Relaxed structures from a DFT study of the reaction O-H* + SiMe3(OEt) → O-SiMe2(OEt)* + CH4 (first ligand exchange) on α-cristobalite SiO2(101) with 4.9 single silanols per nm²

They can include metastable forms and reference structures, such as a clean host or a free molecule. Learned potentials proposed many of the starting structures, and made any amorphous part.

A slab (C5H30O65Si33), relaxed in r2SCAN+rVV10 with the first 40 atoms held:
133
Lattice="12.8567 0 0 -2.0524 12.6918 0 0 0 27.5" pbc="T T F"
H 7.08 2.814 6
H 3.353 5.987 6
H -0.375 9.16 6
H 8.755 12.333 6
H 1.73 0.184 6.474
H 10.859 3.357 6.474
H 7.132 6.53 6.474
H 3.405 9.703 6.474
O 5.86 1.102 7.332
O 2.133 4.275 7.332
O 11.262 7.448 7.332
O 7.535 10.621 7.332
Si 6.589 2.542 7.355
Si 2.862 5.715 7.355
Si -0.866 8.888 7.355
Si 8.264 12.061 7.355
Si 2.254 0.295 7.843
O 9.267 0.518 7.773
Si 11.383 3.467 7.843
O 5.539 3.691 7.773
Si 7.656 6.64 7.843
O 1.812 6.864 7.773
Si 3.929 9.813 7.843
O 10.941 10.037 7.773
O 0 2.816 7.898
O 9.129 5.989 7.898
O 5.402 9.162 7.898
O 1.675 12.335 7.898
Si 5.232 0.017 8.345
O 2.383 1.84 8.29
Si 1.505 3.19 8.345
O 11.512 5.013 8.29
Si 10.634 6.363 8.345
O 7.785 8.186 8.29
Si 6.907 9.536 8.345
O 4.058 11.358 8.29
O 7.806 2.577 8.414
O 4.078 5.75 8.414
O 0.351 8.923 8.414
O 9.481 12.096 8.414
Si 9.1 1.719 8.85
O 10.407 2.669 8.866
Si 5.379 4.893 8.852
O 6.681 5.849 8.863
Si 1.65 8.065 8.856
O 2.953 9.019 8.864
Si 10.779 11.24 8.856
O -0.772 12.19 8.864
O 5.247 0.651 9.826
O 1.549 3.813 9.83
O 10.664 6.993 9.828
O 6.938 10.175 9.824
O 8.854 1.149 10.341
O 5.199 4.33 10.354
O 1.453 7.505 10.361
O 10.579 10.697 10.368
O 0.061 2.154 11.216
O 9.217 5.309 11.236
O 5.456 8.505 11.21
Si 4.578 0.407 11.269
Si 0.877 3.555 11.27
Si 10 6.729 11.269
Si 6.254 9.914 11.255
O 1.744 11.676 11.251
O 3.563 1.611 11.609
O -0.137 4.776 11.58
O 8.979 7.937 11.602
O 5.239 11.121 11.591
Si 9.357 1.327 11.867
Si 5.659 4.544 11.893
Si 1.911 7.7 11.904
Si 11.028 10.897 11.912
O 10.827 0.691 12.029
O 3.392 7.108 12.144
O 7.132 3.936 12.151
O -0.354 10.295 12.158
O 9.487 2.884 12.281
O 5.775 6.111 12.276
O 2.006 9.263 12.304
O -1.732 12.451 12.348
O 5.746 0.418 12.388
Si 12.346 1.152 12.357
O 2.019 3.554 12.413
Si 8.685 4.282 12.381
O 11.153 6.738 12.402
Si 4.939 7.486 12.367
O 7.405 9.906 12.392
Si 1.197 10.656 12.392
Si -0.38 5.869 12.749
Si 8.734 9.054 12.748
Si 5.002 12.234 12.744
O 8.331 0.534 12.841
Si 3.365 2.726 12.777
O 4.598 3.772 12.826
O 0.873 6.891 12.845
O 9.984 10.077 12.845
O 12.502 1.961 13.747
O 8.93 4.977 13.839
O 5.166 8.208 13.816
O 1.397 11.362 13.852
O -0.709 5.098 14.144
H 3.101 1.058 14.225
O 3.243 2.011 14.223
H -0.409 4.179 14.203
H 9.836 4.921 14.173
H 6.066 8.155 14.166
O 8.412 8.31 14.164
H 4.945 10.573 14.239
H 2.308 11.398 14.176
O 4.652 11.489 14.151
H 8.714 7.398 14.253
H 7.918 11.671 14.473
H 12.455 1.433 14.589
H -1.195 11.96 14.899
H 9.854 2.007 15.014
C 7.906 11.492 15.551
H 8.395 10.534 15.743
O 12.318 0.434 15.848
H 6.86 11.402 15.856
C -1.56 12.125 15.916
C 9.925 1.828 16.089
H 10.871 11.178 16.266
Si 10.769 0.212 16.448
H 2.01 0.851 16.471
H 8.908 1.837 16.489
H 10.468 2.664 16.535
H 0.369 11.853 16.81
C -0.439 12.587 16.817
H 1.264 0.02 17.843
C 8.827 12.556 18.274
H 9.404 11.65 18.476
H 7.833 12.407 18.701
H 11.353 0.691 18.808

A slab (C5H30O65Si33), relaxed in r2SCAN+rVV10 with the first 40 atoms held:
133
Lattice="12.8567 0 0 -2.0524 12.6918 0 0 0 27.5" pbc="T T F"
H 7.08 2.814 6
H 3.353 5.987 6
H -0.375 9.16 6
H 8.755 12.333 6
H 1.73 0.184 6.474
H 10.859 3.357 6.474
H 7.132 6.53 6.474
H 3.405 9.703 6.474
O 5.86 1.102 7.332
O 2.133 4.275 7.332
O 11.262 7.448 7.332
O 7.535 10.621 7.332
Si 6.589 2.542 7.355
Si 2.862 5.715 7.355
Si -0.866 8.888 7.355
Si 8.264 12.061 7.355
Si 2.254 0.295 7.843
O 9.267 0.518 7.773
Si 11.383 3.467 7.843
O 5.539 3.691 7.773
Si 7.656 6.64 7.843
O 1.812 6.864 7.773
Si 3.929 9.813 7.843
O 10.941 10.037 7.773
O 0 2.816 7.898
O 9.129 5.989 7.898
O 5.402 9.162 7.898
O 1.675 12.335 7.898
Si 5.232 0.017 8.345
O 2.383 1.84 8.29
Si 1.505 3.19 8.345
O 11.512 5.013 8.29
Si 10.634 6.363 8.345
O 7.785 8.186 8.29
Si 6.907 9.536 8.345
O 4.058 11.358 8.29
O 7.806 2.577 8.414
O 4.078 5.75 8.414
O 0.351 8.923 8.414
O 9.481 12.096 8.414
Si 10.774 11.238 8.849
Si 9.107 1.72 8.852
O 10.408 2.677 8.863
Si 5.377 4.892 8.857
O 6.681 5.845 8.864
Si 1.65 8.069 8.856
O 2.956 9.018 8.864
O -0.774 12.187 8.866
O 5.273 0.626 9.837
O 1.533 3.824 9.827
O 10.665 6.997 9.826
O 6.934 10.167 9.826
O 10.516 10.669 10.337
O 8.925 1.155 10.353
O 5.178 4.333 10.362
O 1.454 7.536 10.371
O 0.107 2.112 11.22
O 9.191 5.319 11.211
O 5.485 8.488 11.238
O 1.755 11.647 11.246
Si 4.612 0.362 11.283
Si 0.872 3.54 11.265
Si 9.985 6.73 11.258
Si 6.265 9.912 11.265
O 3.595 1.579 11.596
O -0.167 4.728 11.612
O 8.967 7.932 11.601
O 5.246 11.115 11.598
Si 9.394 1.36 11.89
Si 5.64 4.519 11.905
Si 1.903 7.715 11.918
Si 11.032 10.836 11.86
O -0.354 10.193 11.985
O 10.868 0.755 12.138
O 7.121 3.925 12.136
O 3.384 7.125 12.153
O 9.503 2.925 12.283
O 5.737 6.081 12.314
O -1.686 12.39 12.281
O 5.758 0.366 12.424
Si 12.422 1.096 12.371
O 2.029 3.556 12.395
Si 8.667 4.3 12.366
O 11.138 6.72 12.394
Si 4.935 7.479 12.387
O 1.979 9.257 12.402
O 7.425 9.921 12.392
Si 1.149 10.651 12.377
Si -0.395 5.859 12.747
O 8.34 0.578 12.825
Si 3.35 2.685 12.752
O 4.604 3.705 12.846
O 0.868 6.864 12.828
Si 8.738 9.051 12.751
O 10.011 10.045 12.836
Si 5.054 12.225 12.771
O -0.196 1.805 13.823
O 8.889 5.021 13.817
O 5.143 8.2 13.84
O 1.235 11.465 13.768
H 3.262 0.989 14.197
H 0.712 1.762 14.156
O 3.017 1.926 14.154
H 9.784 4.954 14.174
O -0.713 5.138 14.176
H 6.05 8.202 14.177
O 8.398 8.315 14.165
H -0.469 8.762 14.227
H 4.851 10.527 14.186
O 4.926 11.488 14.207
H -0.42 4.224 14.27
H 8.692 7.401 14.259
H 1.275 10.984 14.637
H 2.519 7.609 14.987
C -0.708 8.66 15.287
H -1.209 7.696 15.414
H -1.424 9.444 15.545
H 2.865 12.502 15.653
H 1.606 6.443 15.942
C 2.064 7.435 15.964
O 1.452 10.252 16.094
H 3.518 10.174 16.232
Si 0.794 8.732 16.374
H 2.87 7.414 16.703
C 2.674 10.656 16.737
C 2.807 12.159 16.685
H 3.727 12.466 17.184
H 1.961 12.637 17.18
H 2.661 10.308 17.776
C 0.305 8.608 18.169
H -0.2 7.655 18.353
H -0.386 9.408 18.448
H 1.164 8.651 18.842

A slab (C5H30O65Si33), relaxed in r2SCAN+rVV10 with the first 40 atoms held:
133
Lattice="12.8567 0 0 -2.0524 12.6918 0 0 0 27.5" pbc="T T F"
H 7.08 2.814 6
H 3.353 5.987 6
H -0.375 9.16 6
H 8.755 12.333 6
H 1.73 0.184 6.474
H 10.859 3.357 6.474
H 7.132 6.53 6.474
H 3.405 9.703 6.474
O 5.86 1.102 7.332
O 2.133 4.275 7.332
O 11.262 7.448 7.332
O 7.535 10.621 7.332
Si 6.589 2.542 7.355
Si 2.862 5.715 7.355
Si -0.866 8.888 7.355
Si 8.264 12.061 7.355
Si 2.254 0.295 7.843
O 9.267 0.518 7.773
Si 11.383 3.467 7.843
O 5.539 3.691 7.773
Si 7.656 6.64 7.843
O 1.812 6.864 7.773
Si 3.929 9.813 7.843
O 10.941 10.037 7.773
O 0 2.816 7.898
O 9.129 5.989 7.898
O 5.402 9.162 7.898
O 1.675 12.335 7.898
Si 5.232 0.017 8.345
O 2.383 1.84 8.29
Si 1.505 3.19 8.345
O 11.512 5.013 8.29
Si 10.634 6.363 8.345
O 7.785 8.186 8.29
Si 6.907 9.536 8.345
O 4.058 11.358 8.29
O 7.806 2.577 8.414
O 4.078 5.75 8.414
O 0.351 8.923 8.414
O 9.481 12.096 8.414
Si 9.103 1.72 8.847
Si 5.38 4.893 8.848
O 10.408 2.671 8.865
O 6.68 5.85 8.863
Si 1.649 8.065 8.858
O 2.953 9.019 8.864
Si 10.777 11.24 8.854
O -0.772 12.188 8.865
O 5.255 0.639 9.831
O 1.558 3.808 9.833
O 10.682 7.005 9.822
O 6.91 10.172 9.83
O 8.879 1.149 10.34
O 5.207 4.309 10.344
O 1.446 7.508 10.363
O 10.551 10.696 10.359
O 0.124 2.111 11.23
O 9.244 5.307 11.207
Si 4.612 0.391 11.283
Si 0.904 3.529 11.278
Si 10.021 6.728 11.26
O 5.461 8.524 11.268
Si 6.265 9.929 11.287
O 1.766 11.67 11.292
O 3.587 1.597 11.612
O -0.125 4.73 11.603
O 8.994 7.921 11.603
O 5.267 11.143 11.658
Si 9.412 1.338 11.854
Si 5.706 4.54 11.867
Si 1.924 7.675 11.904
Si 11.049 10.856 11.891
O 10.874 0.681 12.014
O -0.332 10.229 12.049
O 7.174 3.921 12.117
O 3.402 7.061 12.102
O 5.807 6.104 12.234
O 9.558 2.9 12.251
O 2.02 9.23 12.34
O 5.779 0.423 12.398
Si 12.397 1.109 12.366
O 2.057 3.537 12.416
Si 8.726 4.279 12.353
O 11.176 6.72 12.392
Si 4.938 7.461 12.379
O 7.447 9.906 12.389
Si 1.197 10.616 12.391
O -1.69 12.402 12.362
O 8.383 0.589 12.848
Si 3.416 2.731 12.753
O 4.66 3.76 12.825
Si -0.367 5.845 12.753
O 0.895 6.852 12.846
Si 8.759 9.037 12.755
O 10.027 10.04 12.846
Si 5.06 12.284 12.795
O -0.307 1.911 13.76
O 8.95 4.976 13.813
O 5.078 8.088 13.868
O 1.405 11.233 13.884
H 1.228 12.171 14.025
O 3.297 1.957 14.185
H -0.419 4.165 14.217
H 9.854 4.931 14.156
O -0.709 5.087 14.155
H 8.683 7.359 14.227
H 5.967 8.278 14.19
O 8.45 8.293 14.169
O 4.897 11.659 14.279
H 4.143 11.079 14.422
H 8.081 11.639 14.385
H 12.493 1.4 14.611
H 9.98 2.022 14.918
H 3.851 2.288 14.895
H -1.368 11.783 14.992
C 8.025 11.445 15.459
H 8.581 10.528 15.667
H 6.974 11.261 15.69
O 12.33 0.466 15.936
C 9.873 1.788 15.98
C -1.591 12.116 16.011
H 2.087 0.812 16.152
H 8.803 1.713 16.189
Si 10.739 0.201 16.408
H 10.272 2.628 16.553
H 10.857 11.255 16.551
H 0.422 11.865 16.708
C -0.349 12.637 16.693
H 1.484 0.244 17.719
C 8.663 12.569 18.244
H 9.244 11.682 18.508
H 7.641 12.4 18.591
H 11.122 0.725 18.8

A slab (C5H30O65Si33), relaxed in r2SCAN+rVV10 with the first 40 atoms held:
133
Lattice="12.8567 0 0 -2.0524 12.6918 0 0 0 27.5" pbc="T T F"
H 7.08 2.814 6
H 3.353 5.987 6
H -0.375 9.16 6
H 8.755 12.333 6
H 1.73 0.184 6.474
H 10.859 3.357 6.474
H 7.132 6.53 6.474
H 3.405 9.703 6.474
O 5.86 1.102 7.332
O 2.133 4.275 7.332
O 11.262 7.448 7.332
O 7.535 10.621 7.332
Si 6.589 2.542 7.355
Si 2.862 5.715 7.355
Si -0.866 8.888 7.355
Si 8.264 12.061 7.355
Si 2.254 0.294 7.843
O 9.266 0.518 7.774
Si 11.383 3.467 7.843
O 5.539 3.691 7.774
Si 7.656 6.64 7.843
O 1.812 6.864 7.774
Si 3.929 9.813 7.843
O 10.942 10.037 7.774
O 0 2.816 7.898
O 9.129 5.989 7.898
O 5.402 9.162 7.898
O 1.675 12.335 7.898
Si 5.232 0.017 8.345
O 2.383 1.84 8.29
Si 1.505 3.19 8.345
O 11.512 5.013 8.29
Si 10.634 6.363 8.345
O 7.785 8.186 8.29
Si 6.907 9.536 8.345
O 4.058 11.358 8.29
O 7.806 2.577 8.414
O 4.078 5.75 8.414
O 0.351 8.923 8.414
O 9.48 12.096 8.414
Si 9.107 1.72 8.852
O 10.408 2.677 8.863
Si 5.377 4.891 8.854
O 6.679 5.847 8.864
Si 1.651 8.068 8.855
O 2.955 9.019 8.864
Si 10.775 11.238 8.85
O -0.775 12.189 8.865
O 5.271 0.639 9.832
O 1.533 3.829 9.825
O 10.666 7.003 9.824
O 6.912 10.171 9.828
O 5.182 4.307 10.348
O 10.534 10.667 10.341
O 8.932 1.153 10.353
O 1.458 7.523 10.366
O 0.103 2.136 11.231
O 9.195 5.337 11.218
O 1.74 11.665 11.225
Si 4.601 0.378 11.272
Si 0.873 3.561 11.266
Si 9.989 6.748 11.26
O 5.484 8.512 11.278
Si 6.261 9.935 11.283
O 3.585 1.595 11.59
O -0.156 4.758 11.61
O 8.974 7.953 11.6
O 5.247 11.14 11.631
Si 9.407 1.369 11.887
Si 5.657 4.51 11.884
Si 1.923 7.711 11.906
Si 11.048 10.845 11.865
O -0.338 10.206 12.014
O 10.877 0.756 12.141
O 7.135 3.911 12.123
O 3.394 7.101 12.147
O 9.527 2.937 12.264
O 5.762 6.075 12.257
O -1.669 12.404 12.267
O 5.743 0.382 12.416
Si 12.43 1.105 12.374
O 2.034 3.581 12.393
Si 8.677 4.304 12.361
O 11.145 6.745 12.393
Si 4.946 7.461 12.394
O 2.02 9.265 12.353
O 7.442 9.951 12.387
Si 1.176 10.649 12.36
Si 3.352 2.708 12.743
Si -0.387 5.888 12.747
O 8.347 0.605 12.83
O 4.618 3.712 12.836
O 0.877 6.893 12.836
Si 8.746 9.072 12.751
O 10.026 10.059 12.842
Si 5.051 12.267 12.786
O -0.183 1.798 13.832
O 8.888 5.011 13.819
O 1.304 11.422 13.778
O 5.127 8.096 13.878
O 3.009 1.961 14.15
H 3.342 1.058 14.245
H 0.729 1.759 14.154
H 9.786 4.962 14.173
O -0.71 5.17 14.176
H 6.028 8.278 14.173
O 8.405 8.341 14.165
H -0.39 4.268 14.29
H 8.675 7.42 14.259
O 4.952 11.612 14.26
H 4.273 10.949 14.441
H 1.745 10.961 14.532
H 2.895 8.369 14.87
H 0.429 8.89 14.927
O 2.649 10.214 15.721
H 5.39 0.418 15.756
H 0.793 7.389 15.772
C 0.941 8.47 15.795
C 2.419 8.785 15.757
H 3.766 0.357 16.473
H 2.934 8.361 16.626
C 4.825 0.156 16.653
H 0.472 8.867 16.696
H 5.484 11.02 16.756
Si 3.044 11.072 17.118
H 5.151 0.823 17.454
C 4.812 10.704 17.556
H 4.971 9.637 17.732
H 0.868 10.787 18.285
C 1.913 10.566 18.511
H 5.101 11.231 18.469
H 1.992 9.503 18.749
H 2.178 11.12 19.416

A slab (C4H26O65Si33), relaxed in r2SCAN+rVV10 with the first 40 atoms held:
128
Lattice="12.8567 0 0 -2.0524 12.6918 0 0 0 27.5" pbc="T T F"
H 7.08 2.814 6
H 3.353 5.987 6
H -0.375 9.16 6
H 8.755 12.333 6
H 1.73 0.184 6.474
H 10.859 3.357 6.474
H 7.132 6.53 6.474
H 3.405 9.703 6.474
O 5.86 1.102 7.332
O 2.133 4.275 7.332
O 11.262 7.448 7.332
O 7.535 10.621 7.332
Si 6.589 2.542 7.355
Si 2.862 5.715 7.355
Si -0.866 8.888 7.355
Si 8.264 12.061 7.355
Si 2.254 0.295 7.843
O 9.267 0.518 7.773
Si 11.383 3.467 7.843
O 5.539 3.691 7.773
Si 7.656 6.64 7.843
O 1.812 6.864 7.773
Si 3.929 9.813 7.843
O 10.941 10.037 7.773
O 0 2.816 7.898
O 9.129 5.989 7.898
O 5.402 9.162 7.898
O 1.675 12.335 7.898
Si 5.232 0.017 8.345
O 2.383 1.84 8.29
Si 1.505 3.19 8.345
O 11.512 5.013 8.29
Si 10.634 6.363 8.345
O 7.785 8.186 8.29
Si 6.907 9.536 8.345
O 4.058 11.358 8.29
O 7.806 2.577 8.414
O 4.078 5.75 8.414
O 0.351 8.923 8.414
O 9.481 12.096 8.414
Si 9.109 1.721 8.853
O 10.408 2.679 8.863
Si 5.377 4.892 8.857
O 6.681 5.846 8.863
Si 1.65 8.064 8.853
O 2.953 9.02 8.864
Si 10.776 11.238 8.85
O -0.774 12.189 8.866
O 5.229 0.638 9.841
O 1.521 3.851 9.809
O 10.665 7.005 9.823
O 6.949 10.172 9.822
O 10.538 10.669 10.343
O 8.946 1.155 10.358
O 5.189 4.336 10.365
O 1.454 7.488 10.351
O 0.125 2.139 11.227
Si 0.864 3.582 11.249
O 9.198 5.338 11.224
O 5.47 8.509 11.22
Si 4.596 0.399 11.31
Si 9.987 6.752 11.258
Si 6.266 9.922 11.254
O 1.737 11.684 11.286
O -0.188 4.761 11.591
O 8.967 7.957 11.59
O 5.255 11.137 11.57
O 3.601 1.614 11.691
Si 9.415 1.369 11.895
Si 5.66 4.543 11.904
Si 1.918 7.687 11.89
Si 11.042 10.848 11.869
O -0.351 10.196 12.036
O 7.134 3.936 12.149
O 3.398 7.093 12.13
O 10.893 0.781 12.164
O 9.512 2.936 12.278
O 2.039 3.648 12.349
O 5.777 6.11 12.291
O 2.02 9.246 12.292
O -1.669 12.405 12.276
O 5.778 0.386 12.416
Si 12.453 1.121 12.382
Si 8.681 4.313 12.375
O 11.141 6.762 12.393
Si 4.939 7.487 12.368
O 7.415 9.93 12.393
Si 1.172 10.618 12.37
Si -0.4 5.886 12.739
Si 8.735 9.067 12.747
Si 5.067 12.235 12.75
O 8.359 0.58 12.828
Si 3.332 2.778 12.793
O 0.876 6.877 12.829
O 10.004 10.068 12.84
O 4.621 3.759 12.864
O -0.133 1.82 13.831
O 8.911 5.022 13.829
O 5.141 8.215 13.819
O 1.324 11.273 13.819
H 0.802 1.881 14.095
H 4.907 10.509 14.142
O 2.868 2.182 14.219
H 9.818 4.979 14.165
O -0.745 5.162 14.158
H 6.044 8.195 14.167
O 8.4 8.325 14.158
O 4.916 11.474 14.176
H -0.391 4.275 14.297
H 8.697 7.412 14.254
H 3.385 1.529 14.747
H 6.014 1.737 14.7
Si 1.244 11.515 15.433
H -1.018 12.492 15.41
H -1.083 10.741 15.586
O 3.989 0.301 15.718
C 5.865 1.817 15.779
H 3.166 10.038 15.912
C -0.541 11.638 15.897
H 5.22 2.675 15.974
H 3.88 12.394 16.144
H 6.836 2.004 16.241
H 1.63 9.222 16.19
C 5.27 0.546 16.337
C 2.159 10.17 16.312
H -0.669 11.753 16.975
H 5.109 0.634 17.416
H 2.242 10.369 17.383

A slab (C4H26O65Si33), relaxed in r2SCAN+rVV10 with the first 40 atoms held:
128
Lattice="12.8567 0 0 -2.0524 12.6918 0 0 0 27.5" pbc="T T F"
H 7.08 2.814 6
H 3.353 5.987 6
H -0.375 9.16 6
H 8.755 12.333 6
H 1.73 0.184 6.474
H 10.859 3.357 6.474
H 7.132 6.53 6.474
H 3.405 9.703 6.474
O 5.86 1.102 7.332
O 2.133 4.275 7.332
O 11.262 7.448 7.332
O 7.535 10.621 7.332
Si 6.589 2.542 7.355
Si 2.862 5.715 7.355
Si -0.866 8.888 7.355
Si 8.264 12.061 7.355
Si 2.254 0.295 7.843
O 9.267 0.518 7.773
Si 11.383 3.467 7.843
O 5.539 3.691 7.773
Si 7.656 6.64 7.843
O 1.812 6.864 7.773
Si 3.929 9.813 7.843
O 10.941 10.037 7.773
O 0 2.816 7.898
O 9.129 5.989 7.898
O 5.402 9.162 7.898
O 1.675 12.335 7.898
Si 5.232 0.017 8.345
O 2.383 1.84 8.29
Si 1.505 3.19 8.345
O 11.512 5.013 8.29
Si 10.634 6.363 8.345
O 7.785 8.186 8.29
Si 6.907 9.536 8.345
O 4.058 11.358 8.29
O 7.806 2.577 8.414
O 4.078 5.75 8.414
O 0.351 8.923 8.414
O 9.481 12.096 8.414
Si 9.107 1.721 8.85
Si 10.775 11.238 8.849
O 10.408 2.677 8.863
Si 5.377 4.888 8.853
O 6.678 5.846 8.865
Si 1.652 8.068 8.861
O 2.956 9.02 8.862
O -0.774 12.188 8.866
O 5.281 0.648 9.826
O 1.53 3.827 9.826
O 10.663 7.005 9.824
O 6.911 10.165 9.83
O 5.18 4.283 10.338
O 10.521 10.674 10.341
O 8.927 1.155 10.351
O 1.475 7.546 10.384
O 0.073 2.159 11.238
O 9.17 5.356 11.218
O 1.748 11.664 11.196
Si 4.593 0.384 11.255
Si 0.865 3.573 11.268
Si 9.977 6.76 11.257
O 5.467 8.533 11.301
Si 6.255 9.949 11.285
O 3.563 1.593 11.557
O -0.145 4.786 11.608
O 8.969 7.974 11.592
O 5.259 11.174 11.611
Si 9.394 1.385 11.884
Si 5.641 4.497 11.876
Si 1.915 7.745 11.935
Si 11.035 10.862 11.862
O -0.349 10.231 12.001
O 7.124 3.911 12.133
O 10.857 0.764 12.152
O 9.523 2.954 12.25
O 5.735 6.067 12.216
O 3.385 7.142 12.209
O -1.686 12.423 12.264
O 5.725 0.4 12.411
Si 12.41 1.121 12.377
O 2.024 3.572 12.398
Si 8.664 4.316 12.36
O 11.129 6.754 12.394
Si 4.951 7.464 12.412
O 2 9.299 12.384
O 7.435 9.971 12.391
Si 1.16 10.684 12.353
Si 3.341 2.687 12.731
Si 8.739 9.089 12.746
O 8.322 0.637 12.829
O 4.605 3.695 12.831
Si -0.395 5.907 12.75
O 0.856 6.926 12.85
O 10.019 10.073 12.846
Si 5.034 12.286 12.769
O 1.238 11.513 13.744
O -0.208 1.809 13.839
O 8.883 5.015 13.82
O 5.22 8.043 13.904
H 3.18 0.937 14.096
O 3.027 1.895 14.121
H 6.144 8.197 14.144
H 0.699 1.768 14.171
H 9.786 4.973 14.163
O -0.727 5.177 14.17
O 8.384 8.349 14.155
O 4.885 11.552 14.185
H -0.399 4.279 14.286
H 8.692 7.442 14.265
H 1.785 11.163 14.493
H 3.14 8.738 14.889
H 0.663 9.138 15.089
H 5.134 0.951 15.598
O 2.828 10.639 15.661
Si 4.262 11.48 15.698
C 2.71 9.202 15.778
H 1.167 7.746 16.043
C 1.258 8.83 15.951
H 6.766 1.14 16.228
C 5.883 0.497 16.251
H 5.742 9.624 16.342
H 3.297 8.876 16.642
H 0.839 9.295 16.845
C 5.49 10.6 16.761
H 6.413 11.18 16.82
H 5.485 0.502 17.268
H 5.12 10.45 17.778

A slab (C4H26O65Si33), relaxed in r2SCAN+rVV10 with the first 40 atoms held:
128
Lattice="12.8567 0 0 -2.0524 12.6918 0 0 0 27.5" pbc="T T F"
H 7.08 2.814 6
H 3.353 5.987 6
H -0.375 9.16 6
H 8.755 12.333 6
H 1.73 0.184 6.474
H 10.859 3.357 6.474
H 7.132 6.53 6.474
H 3.405 9.703 6.474
O 5.86 1.102 7.332
O 2.133 4.275 7.332
O 11.262 7.448 7.332
O 7.535 10.621 7.332
Si 6.589 2.542 7.355
Si 2.862 5.715 7.355
Si -0.866 8.888 7.355
Si 8.264 12.061 7.355
Si 2.254 0.295 7.843
O 9.267 0.518 7.773
Si 11.383 3.467 7.843
O 5.539 3.691 7.773
Si 7.656 6.64 7.843
O 1.812 6.864 7.773
Si 3.929 9.813 7.843
O 10.941 10.037 7.773
O 0 2.816 7.898
O 9.129 5.989 7.898
O 5.402 9.162 7.898
O 1.675 12.335 7.898
Si 5.232 0.017 8.345
O 2.383 1.84 8.29
Si 1.505 3.19 8.345
O 11.512 5.013 8.29
Si 10.634 6.363 8.345
O 7.785 8.186 8.29
Si 6.907 9.536 8.345
O 4.058 11.358 8.29
O 7.806 2.577 8.414
O 4.078 5.75 8.414
O 0.351 8.923 8.414
O 9.481 12.096 8.414
Si 9.107 1.722 8.848
O 10.408 2.678 8.862
Si 5.377 4.89 8.854
O 6.678 5.847 8.864
Si 1.651 8.067 8.856
O 2.955 9.02 8.864
Si 10.776 11.238 8.852
O -0.774 12.189 8.865
O 5.27 0.64 9.83
O 1.533 3.832 9.824
O 10.66 7.011 9.821
O 6.907 10.156 9.834
O 8.933 1.155 10.348
O 5.184 4.298 10.347
O 10.542 10.677 10.348
O 1.461 7.516 10.365
O 0.083 2.159 11.231
O 9.147 5.379 11.212
O 1.734 11.685 11.246
Si 4.591 0.398 11.269
Si 0.864 3.579 11.264
Si 9.967 6.776 11.252
O 5.443 8.557 11.331
Si 6.249 9.962 11.292
O 3.571 1.617 11.565
O -0.159 4.784 11.596
O 8.969 7.996 11.586
O 5.27 11.207 11.601
Si 9.404 1.406 11.876
Si 5.644 4.521 11.885
Si 1.908 7.72 11.91
Si 11.045 10.87 11.875
O -0.343 10.237 12.044
O 7.121 3.925 12.147
O 10.863 0.78 12.154
O 9.532 2.978 12.224
O 5.745 6.092 12.23
O 3.373 7.103 12.177
O 2.015 9.279 12.327
O -1.68 12.432 12.27
O 5.732 0.424 12.416
Si 12.417 1.13 12.377
O 2.019 3.589 12.397
Si 8.664 4.332 12.357
O 11.117 6.755 12.39
Si 4.923 7.469 12.423
O 7.429 9.982 12.398
Si 1.179 10.661 12.38
Si 3.341 2.713 12.734
Si -0.409 5.904 12.74
Si 8.736 9.102 12.749
O 8.328 0.674 12.827
O 4.599 3.726 12.837
O 0.844 6.92 12.834
O 10.013 10.091 12.849
Si 5.047 12.315 12.761
O -0.2 1.827 13.835
O 8.898 5.022 13.819
O 1.303 11.419 13.808
O 5.127 8.043 13.929
H 3.225 0.984 14.142
O 3.021 1.931 14.13
H 9.808 4.99 14.146
H 0.71 1.792 14.163
O -0.745 5.169 14.157
H 6.039 8.228 14.189
O 8.393 8.357 14.157
O 4.919 11.579 14.176
H -0.419 4.268 14.269
H 8.688 7.444 14.256
H 1.871 11.041 14.519
H 2.512 8.139 14.785
H 1.02 8.877 15.404
H 5.185 0.979 15.592
C 1.978 8.438 15.686
O 3.015 10.617 15.73
Si 4.387 11.548 15.719
H 6.838 1.246 16.136
C 5.98 0.575 16.224
H 1.779 7.542 16.277
H 6.034 9.828 16.374
C 2.813 9.408 16.482
H 3.783 8.962 16.716
C 5.711 10.794 16.768
H 6.584 11.451 16.771
H 5.63 0.61 17.258
H 2.321 9.673 17.423
H 5.397 10.653 17.804
